Relaxed structures from a DFT study of Si on Al's site at the threading edge (a-type) dislocation in AlN (P63mc)

They can include metastable forms and reference structures, such as a clean host or a free molecule. Learned potentials proposed many of the starting structures, and made any amorphous part.

The defect in the dipole's cell (Al339N340Si, charge -1), relaxed in r2SCAN:
680
Lattice="26.4386 0 -0.0002 1.6211 26.9622 -0.0001 0 0 9.9566" pbc="T T T"
Al 16.804 22.18 0
Si 19.971 21.766 0.055
N 9.006 9.053 1.823
N 22.25 16.189 1.818
N 23.655 18.914 1.824
N 19.839 22.045 1.771
N 22.144 0.116 1.896
N 18.881 0.183 1.902
N 25.45 0.22 1.896
N 2.341 0.398 1.895
N 15.546 0.396 1.898
N 5.662 0.579 1.897
N 12.232 0.588 1.9
N 8.949 0.669 1.9
N 20.544 2.807 1.895
N 23.77 2.801 1.894
N 0.604 2.902 1.895
N 17.299 2.906 1.899
N 3.922 3.075 1.897
N 13.99 3.098 1.899
N 7.283 3.291 1.9
N 10.634 3.312 1.902
N 18.995 5.519 1.893
N 22.17 5.464 1.891
N 25.352 5.491 1.892
N 2.139 5.611 1.897
N 15.79 5.653 1.9
N 5.432 5.827 1.905
N 12.501 5.881 1.908
N 8.987 6.242 1.933
N 20.663 8.186 1.882
N 23.724 8.161 1.882
N 26.78 8.237 1.882
N 17.627 8.302 1.884
N 3.349 8.419 1.881
N 14.649 8.495 1.882
N 6.236 8.708 1.859
N 11.784 8.774 1.857
N 22.21 10.871 1.871
N 25.199 10.899 1.872
N 19.235 10.976 1.874
N 1.711 11.071 1.876
N 16.307 11.184 1.879
N 4.616 11.328 1.873
N 13.403 11.402 1.872
N 7.506 11.597 1.86
N 10.502 11.622 1.859
N 20.751 13.624 1.861
N 23.706 13.554 1.856
N 26.631 13.718 1.868
N 17.858 13.885 1.876
N 3.091 13.979 1.875
N 14.935 14.072 1.875
N 6.013 14.207 1.872
N 12.002 14.246 1.872
N 9.005 14.296 1.87
N 25.139 16.334 1.85
N 1.571 16.635 1.872
N 19.415 16.593 1.874
N 4.504 16.847 1.875
N 16.467 16.755 1.872
N 13.513 16.902 1.877
N 7.495 16.962 1.876
N 10.512 16.979 1.877
N 21.106 19.285 1.89
N 26.409 19.278 1.862
N 18.081 19.421 1.862
N 2.907 19.481 1.875
N 5.926 19.609 1.88
N 12.049 19.646 1.882
N 15.087 19.556 1.881
N 8.986 19.666 1.882
N 24.089 21.744 1.9
N 27.403 22.015 1.891
N 4.185 22.19 1.888
N 16.793 22.164 1.893
N 7.368 22.298 1.888
N 10.528 22.329 1.889
N 13.67 22.281 1.889
N 22.105 24.37 1.9
N 25.489 24.484 1.899
N 2.398 24.692 1.893
N 18.692 24.683 1.897
N 5.69 24.863 1.893
N 15.404 24.856 1.897
N 8.939 24.964 1.894
N 12.165 24.962 1.895
Al 22.245 17.912 2.419
Al 19.549 18.444 2.441
Al 22.718 20.424 2.434
Al 18.347 21.198 2.43
Al 20.301 23.681 2.416
Al 22.151 1.929 2.472
Al 18.908 1.992 2.474
Al 25.423 2.019 2.474
Al 2.295 2.188 2.475
Al 15.606 2.186 2.476
Al 5.632 2.378 2.476
Al 12.28 2.39 2.477
Al 8.961 2.48 2.477
Al 20.57 4.607 2.476
Al 23.763 4.601 2.476
Al 0.548 4.695 2.478
Al 17.366 4.705 2.478
Al 3.822 4.861 2.481
Al 14.104 4.888 2.481
Al 7.173 5.074 2.505
Al 10.739 5.106 2.498
Al 19.108 7.318 2.48
Al 22.186 7.261 2.478
Al 25.275 7.288 2.479
Al 1.911 7.402 2.483
Al 16.064 7.449 2.483
Al 4.92 7.593 2.486
Al 13.085 7.646 2.486
Al 7.766 7.902 2.49
Al 10.278 7.949 2.497
Al 20.694 9.98 2.476
Al 23.711 9.953 2.475
Al 26.721 10.03 2.478
Al 17.711 10.104 2.478
Al 3.245 10.216 2.479
Al 14.778 10.301 2.478
Al 6.15 10.488 2.475
Al 11.88 10.547 2.476
Al 9.011 10.751 2.475
Al 22.211 12.654 2.469
Al 25.205 12.68 2.471
Al 19.241 12.77 2.472
Al 1.711 12.864 2.475
Al 16.338 12.994 2.474
Al 4.618 13.119 2.476
Al 13.419 13.191 2.476
Al 7.53 13.349 2.479
Al 10.494 13.372 2.479
Al 23.72 15.315 2.46
Al 20.737 15.402 2.461
Al 26.646 15.501 2.47
Al 17.889 15.704 2.465
Al 3.096 15.774 2.474
Al 14.953 15.868 2.474
Al 6.027 15.982 2.478
Al 11.997 16.021 2.478
Al 9.008 16.067 2.479
Al 25.112 18.099 2.455
Al 1.496 18.432 2.471
Al 16.558 18.549 2.468
Al 4.449 18.632 2.475
Al 7.47 18.743 2.477
Al 13.55 18.687 2.476
Al 10.515 18.76 2.477
Al 25.863 21.007 2.451
Al 2.63 21.25 2.465
Al 15.21 21.341 2.473
Al 5.806 21.39 2.471
Al 12.09 21.432 2.475
Al 8.957 21.45 2.474
Al 23.838 23.544 2.459
Al 27.219 23.79 2.466
Al 17.007 23.938 2.466
Al 4.084 23.972 2.469
Al 7.336 24.086 2.472
Al 10.551 24.119 2.474
Al 13.761 24.068 2.473
Al 22.121 26.212 2.465
Al 25.437 26.289 2.468
Al 18.786 26.45 2.469
Al 2.334 26.478 2.472
Al 15.473 26.645 2.474
Al 5.655 26.654 2.472
Al 8.941 26.761 2.473
Al 12.196 26.76 2.474
N 7.732 7.821 4.345
N 10.306 7.848 4.346
N 9.014 10.721 4.332
N 23.733 15.281 4.335
N 20.716 15.357 4.341
N 22.242 17.844 4.289
N 25.111 18.079 4.322
N 19.514 18.378 4.349
N 18.357 21.185 4.34
N 20.338 23.734 4.345
N 18.904 2.018 4.387
N 22.154 1.952 4.385
N 25.427 2.046 4.384
N 2.298 2.218 4.385
N 15.605 2.212 4.388
N 5.638 2.407 4.391
N 12.276 2.416 4.393
N 8.961 2.504 4.392
N 20.572 4.619 4.381
N 23.765 4.615 4.38
N 0.548 4.713 4.381
N 17.369 4.72 4.384
N 3.82 4.884 4.386
N 14.109 4.907 4.389
N 7.196 5.113 4.394
N 10.729 5.133 4.396
N 19.113 7.312 4.372
N 22.187 7.259 4.372
N 25.273 7.287 4.371
N 1.9 7.396 4.37
N 16.078 7.436 4.371
N 4.892 7.571 4.364
N 13.117 7.617 4.366
N 23.714 9.941 4.364
N 20.691 9.965 4.365
N 26.73 10.015 4.365
N 17.703 10.082 4.367
N 3.254 10.197 4.366
N 14.773 10.275 4.368
N 6.156 10.46 4.357
N 11.876 10.515 4.356
N 22.209 12.631 4.354
N 19.222 12.738 4.358
N 25.22 12.658 4.356
N 1.729 12.842 4.363
N 16.322 12.964 4.366
N 4.635 13.096 4.364
N 13.405 13.167 4.364
N 7.54 13.328 4.354
N 10.488 13.351 4.354
N 26.663 15.481 4.353
N 17.868 15.666 4.359
N 3.112 15.752 4.364
N 14.938 15.846 4.366
N 6.037 15.966 4.363
N 11.988 16.006 4.364
N 9.009 16.054 4.363
N 1.494 18.411 4.361
N 16.551 18.533 4.366
N 4.45 18.622 4.368
N 7.47 18.738 4.37
N 13.545 18.678 4.37
N 10.512 18.755 4.371
N 22.684 20.518 4.363
N 25.849 21.019 4.379
N 2.624 21.258 4.379
N 15.221 21.342 4.379
N 5.803 21.398 4.378
N 12.093 21.436 4.378
N 8.957 21.457 4.378
N 23.833 23.584 4.388
N 27.217 23.819 4.382
N 4.085 23.996 4.382
N 17.012 23.959 4.388
N 7.338 24.105 4.382
N 10.553 24.134 4.382
N 13.763 24.083 4.384
N 22.122 26.245 4.391
N 25.44 26.322 4.386
N 2.338 26.512 4.384
N 18.789 26.483 4.387
N 5.66 26.683 4.386
N 15.471 26.671 4.389
N 8.944 26.784 4.386
N 12.196 26.781 4.387
Al 5.423 5.836 4.942
Al 12.52 5.887 4.94
Al 8.999 6.3 4.864
Al 9.009 8.995 4.945
Al 19.408 16.557 4.948
Al 23.591 18.893 4.92
Al 24.056 21.747 4.939
Al 22.146 0.139 4.96
Al 18.878 0.207 4.961
Al 25.45 0.246 4.96
Al 2.341 0.426 4.962
Al 15.55 0.415 4.967
Al 5.664 0.603 4.962
Al 12.235 0.606 4.963
Al 8.952 0.685 4.962
Al 20.543 2.822 4.962
Al 23.772 2.82 4.961
Al 0.604 2.926 4.961
Al 17.298 2.925 4.962
Al 3.922 3.102 4.96
Al 13.993 3.119 4.962
Al 7.285 3.319 4.955
Al 10.637 3.332 4.955
Al 19 5.527 4.961
Al 22.171 5.473 4.962
Al 25.35 5.503 4.961
Al 2.13 5.624 4.958
Al 15.802 5.66 4.957
Al 20.664 8.183 4.964
Al 23.723 8.161 4.964
Al 26.777 8.234 4.965
Al 17.631 8.294 4.965
Al 3.343 8.408 4.966
Al 14.658 8.478 4.965
Al 6.239 8.677 4.958
Al 11.781 8.736 4.958
Al 22.208 10.863 4.964
Al 25.204 10.89 4.965
Al 19.228 10.963 4.964
Al 1.72 11.057 4.965
Al 16.3 11.164 4.964
Al 4.628 11.308 4.964
Al 13.395 11.38 4.965
Al 7.521 11.569 4.963
Al 10.495 11.594 4.964
Al 23.709 13.541 4.961
Al 20.74 13.607 4.96
Al 26.64 13.706 4.962
Al 17.848 13.864 4.958
Al 3.106 13.96 4.964
Al 14.926 14.052 4.964
Al 6.028 14.188 4.966
Al 11.993 14.228 4.966
Al 9.008 14.282 4.965
Al 22.244 16.17 4.953
Al 25.132 16.327 4.955
Al 1.574 16.616 4.961
Al 16.469 16.736 4.964
Al 4.509 16.831 4.967
Al 13.51 16.888 4.968
Al 7.498 16.953 4.968
Al 10.512 16.97 4.968
Al 21.115 19.135 4.976
Al 26.367 19.253 4.964
Al 18.112 19.398 4.969
Al 2.887 19.468 4.968
Al 15.101 19.544 4.969
Al 5.919 19.605 4.969
Al 12.054 19.641 4.969
Al 8.985 19.664 4.968
Al 27.381 22.023 4.956
Al 19.829 22.092 5.032
Al 4.175 22.201 4.964
Al 16.831 22.161 4.967
Al 7.367 22.307 4.966
Al 10.534 22.335 4.967
Al 13.687 22.283 4.969
Al 22.108 24.403 4.957
Al 25.482 24.507 4.958
Al 2.392 24.716 4.962
Al 18.707 24.697 4.973
Al 5.689 24.884 4.963
Al 15.415 24.868 4.967
Al 8.942 24.979 4.964
Al 12.171 24.974 4.965
N 6.236 8.708 6.837
N 11.784 8.774 6.836
N 9.006 9.053 6.801
N 22.21 10.871 6.85
N 7.506 11.597 6.838
N 10.502 11.622 6.837
N 20.751 13.624 6.838
N 23.705 13.555 6.836
N 26.63 13.719 6.846
N 6.013 14.207 6.85
N 9.005 14.297 6.849
N 22.25 16.193 6.81
N 25.137 16.337 6.827
N 19.407 16.58 6.844
N 23.647 18.906 6.769
N 21.082 19.236 6.842
N 26.405 19.278 6.844
N 18.085 19.418 6.848
N 24.106 21.754 6.849
N 19.931 21.98 6.794
N 22.144 0.115 6.878
N 18.882 0.181 6.878
N 25.45 0.221 6.875
N 2.341 0.398 6.873
N 15.553 0.387 6.88
N 5.662 0.579 6.875
N 12.234 0.586 6.878
N 8.95 0.668 6.878
N 20.543 2.806 6.873
N 23.77 2.8 6.874
N 0.604 2.902 6.874
N 17.299 2.905 6.877
N 3.922 3.075 6.876
N 13.992 3.095 6.879
N 7.284 3.291 6.879
N 10.635 3.311 6.881
N 18.995 5.519 6.872
N 22.17 5.464 6.869
N 25.352 5.491 6.871
N 2.139 5.611 6.875
N 15.79 5.652 6.878
N 5.432 5.827 6.883
N 12.502 5.88 6.887
N 8.987 6.242 6.911
N 20.663 8.185 6.861
N 23.724 8.161 6.86
N 26.78 8.237 6.861
N 17.627 8.302 6.863
N 3.349 8.419 6.859
N 14.649 8.495 6.86
N 25.198 10.899 6.851
N 19.235 10.976 6.853
N 1.711 11.071 6.854
N 16.307 11.182 6.857
N 4.616 11.328 6.851
N 13.402 11.402 6.851
N 17.857 13.882 6.853
N 3.091 13.979 6.853
N 14.934 14.072 6.853
N 12.002 14.247 6.85
N 1.57 16.635 6.851
N 4.503 16.847 6.854
N 16.467 16.753 6.852
N 13.513 16.902 6.855
N 7.494 16.962 6.855
N 10.512 16.979 6.855
N 2.906 19.481 6.853
N 5.926 19.609 6.858
N 12.05 19.646 6.86
N 15.089 19.555 6.857
N 8.986 19.666 6.86
N 27.407 22.017 6.859
N 4.186 22.191 6.864
N 16.825 22.151 6.859
N 7.369 22.298 6.866
N 10.531 22.329 6.867
N 13.679 22.279 6.866
N 22.106 24.366 6.888
N 25.491 24.485 6.876
N 2.399 24.693 6.87
N 18.717 24.657 6.883
N 15.41 24.85 6.873
N 5.691 24.863 6.871
N 8.94 24.964 6.872
N 12.167 24.961 6.873
Al 22.21 12.654 7.448
Al 23.721 15.317 7.443
Al 20.733 15.401 7.445
Al 26.645 15.503 7.448
Al 22.245 17.917 7.439
Al 25.103 18.103 7.438
Al 22.795 20.437 7.434
Al 25.878 21.015 7.432
Al 18.386 21.191 7.441
Al 2.633 21.251 7.442
Al 15.225 21.34 7.449
Al 5.807 21.391 7.449
Al 23.848 23.542 7.442
Al 27.222 23.79 7.443
Al 17.012 23.927 7.446
Al 4.085 23.972 7.447
Al 22.119 26.206 7.447
Al 25.438 26.289 7.447
Al 2.334 26.479 7.45
Al 22.15 1.928 7.452
Al 18.907 1.989 7.453
Al 25.423 2.019 7.452
Al 2.295 2.188 7.454
Al 15.61 2.179 7.456
Al 5.632 2.378 7.455
Al 12.281 2.388 7.456
Al 8.961 2.48 7.455
Al 20.57 4.606 7.455
Al 23.763 4.6 7.454
Al 0.549 4.695 7.456
Al 17.366 4.704 7.456
Al 3.822 4.861 7.459
Al 14.105 4.886 7.46
Al 7.173 5.074 7.483
Al 10.74 5.105 7.476
Al 19.108 7.318 7.458
Al 22.186 7.261 7.457
Al 25.275 7.288 7.458
Al 1.911 7.402 7.461
Al 16.064 7.448 7.461
Al 4.92 7.593 7.464
Al 13.085 7.645 7.464
Al 7.766 7.902 7.468
Al 10.278 7.949 7.476
Al 20.694 9.98 7.455
Al 23.711 9.953 7.454
Al 26.721 10.031 7.457
Al 17.71 10.104 7.457
Al 3.245 10.217 7.457
Al 14.778 10.3 7.456
Al 6.15 10.488 7.454
Al 11.88 10.546 7.455
Al 9.011 10.751 7.453
Al 25.205 12.681 7.451
Al 19.24 12.769 7.452
Al 1.71 12.865 7.453
Al 16.337 12.992 7.453
Al 4.617 13.119 7.454
Al 13.419 13.191 7.455
Al 7.529 13.349 7.457
Al 10.494 13.372 7.457
Al 17.885 15.698 7.451
Al 3.096 15.774 7.453
Al 14.952 15.868 7.454
Al 6.026 15.982 7.457
Al 11.997 16.021 7.457
Al 9.008 16.067 7.457
Al 1.495 18.431 7.451
Al 19.529 18.417 7.462
Al 16.556 18.549 7.451
Al 4.448 18.632 7.454
Al 7.47 18.743 7.455
Al 13.551 18.688 7.455
Al 10.515 18.761 7.455
Al 12.095 21.432 7.452
Al 8.959 21.45 7.452
Al 20.334 23.621 7.461
Al 7.337 24.086 7.45
Al 10.553 24.118 7.452
Al 13.764 24.066 7.451
Al 18.797 26.431 7.458
Al 15.475 26.639 7.453
Al 5.656 26.654 7.45
Al 8.942 26.761 7.452
Al 12.197 26.758 7.452
N 25.272 7.287 9.35
N 1.899 7.396 9.348
N 16.079 7.434 9.35
N 4.891 7.571 9.343
N 13.118 7.615 9.344
N 7.732 7.821 9.323
N 10.306 7.848 9.325
N 23.713 9.942 9.343
N 20.691 9.966 9.343
N 26.728 10.018 9.344
N 17.704 10.082 9.345
N 3.253 10.197 9.344
N 14.774 10.275 9.346
N 6.156 10.46 9.336
N 11.877 10.514 9.335
N 9.014 10.721 9.31
N 22.207 12.635 9.333
N 19.224 12.741 9.338
N 25.214 12.665 9.335
N 1.728 12.842 9.341
N 16.323 12.964 9.345
N 4.635 13.096 9.342
N 13.405 13.167 9.342
N 7.54 13.328 9.333
N 10.488 13.351 9.333
N 23.717 15.302 9.316
N 20.71 15.365 9.32
N 26.661 15.479 9.331
N 17.868 15.666 9.343
N 3.111 15.752 9.342
N 14.938 15.846 9.344
N 6.037 15.966 9.342
N 11.988 16.005 9.343
N 9.009 16.054 9.341
N 22.171 17.922 9.293
N 25.105 18.073 9.306
N 1.496 18.41 9.339
N 19.487 18.373 9.338
N 16.534 18.538 9.344
N 4.451 18.621 9.346
N 7.469 18.738 9.348
N 13.539 18.679 9.349
N 10.51 18.755 9.349
N 22.912 20.502 9.303
N 22.149 1.943 9.364
N 18.902 2.004 9.366
N 25.427 2.046 9.362
N 2.299 2.22 9.363
N 15.61 2.2 9.367
N 5.638 2.408 9.369
N 12.276 2.416 9.37
N 8.961 2.504 9.37
N 20.571 4.615 9.36
N 23.763 4.612 9.359
N 0.547 4.714 9.36
N 17.369 4.715 9.362
N 3.82 4.885 9.364
N 14.111 4.903 9.367
N 7.196 5.113 9.372
N 10.73 5.133 9.374
N 19.113 7.311 9.351
N 22.186 7.259 9.35
N 25.911 21.034 9.358
N 18.3 21.237 9.36
N 2.64 21.26 9.357
N 15.204 21.346 9.355
N 5.807 21.398 9.356
N 12.087 21.437 9.355
N 8.956 21.457 9.356
N 20.323 23.565 9.392
N 23.858 23.574 9.37
N 27.228 23.823 9.361
N 4.088 23.997 9.36
N 16.991 23.963 9.363
N 7.338 24.105 9.36
N 10.551 24.135 9.361
N 13.757 24.086 9.362
N 22.109 26.21 9.371
N 25.442 26.322 9.364
N 18.799 26.436 9.37
N 2.34 26.514 9.362
N 5.661 26.684 9.364
N 15.468 26.672 9.366
N 8.944 26.785 9.365
N 12.195 26.783 9.365
Al 8.999 6.3 9.842
Al 22.14 0.125 9.935
Al 18.874 0.187 9.941
Al 25.451 0.246 9.938
Al 2.342 0.428 9.94
Al 15.558 0.396 9.942
Al 5.664 0.604 9.94
Al 12.235 0.606 9.941
Al 8.952 0.686 9.94
Al 20.541 2.817 9.94
Al 23.77 2.816 9.939
Al 0.604 2.927 9.939
Al 17.299 2.92 9.94
Al 3.922 3.103 9.938
Al 13.996 3.113 9.939
Al 7.285 3.32 9.933
Al 10.637 3.332 9.933
Al 19 5.525 9.94
Al 22.169 5.471 9.94
Al 25.348 5.503 9.939
Al 2.129 5.624 9.936
Al 15.803 5.659 9.935
Al 5.423 5.837 9.92
Al 12.521 5.885 9.919
Al 20.664 8.183 9.942
Al 23.722 8.161 9.942
Al 26.776 8.235 9.943
Al 17.632 8.294 9.943
Al 3.343 8.408 9.944
Al 14.658 8.477 9.944
Al 6.239 8.677 9.936
Al 11.782 8.735 9.936
Al 9.009 8.995 9.923
Al 22.207 10.866 9.942
Al 25.201 10.895 9.943
Al 19.228 10.965 9.942
Al 1.72 11.057 9.944
Al 16.301 11.165 9.942
Al 4.628 11.308 9.942
Al 13.395 11.38 9.943
Al 7.521 11.569 9.941
Al 10.495 11.594 9.942
Al 20.74 13.617 9.938
Al 23.702 13.555 9.938
Al 26.639 13.706 9.941
Al 17.849 13.867 9.937
Al 3.105 13.959 9.942
Al 14.926 14.053 9.942
Al 6.027 14.187 9.944
Al 11.993 14.228 9.945
Al 9.008 14.282 9.943
Al 22.223 16.223 9.916
Al 25.13 16.327 9.934
Al 1.572 16.616 9.939
Al 19.411 16.584 9.927
Al 16.47 16.74 9.94
Al 4.508 16.831 9.945
Al 13.51 16.889 9.946
Al 7.497 16.952 9.946
Al 10.511 16.97 9.946
Al 23.577 18.888 9.918
Al 26.366 19.256 9.936
Al 18.102 19.408 9.934
Al 2.888 19.469 9.946
Al 15.092 19.55 9.947
Al 21.059 19.465 9.891
Al 5.92 19.605 9.947
Al 12.05 19.642 9.947
Al 8.984 19.664 9.947
Al 24.133 21.736 9.928
Al 27.409 22.028 9.941
Al 4.182 22.202 9.943
Al 7.368 22.308 9.944
Al 10.531 22.336 9.945
Al 13.678 22.285 9.945
Al 22.108 24.35 9.937
Al 25.489 24.508 9.936
Al 2.397 24.72 9.94
Al 5.691 24.885 9.942
Al 15.41 24.872 9.944
Al 8.942 24.98 9.942
Al 12.168 24.976 9.943
Al 18.714 24.617 9.951
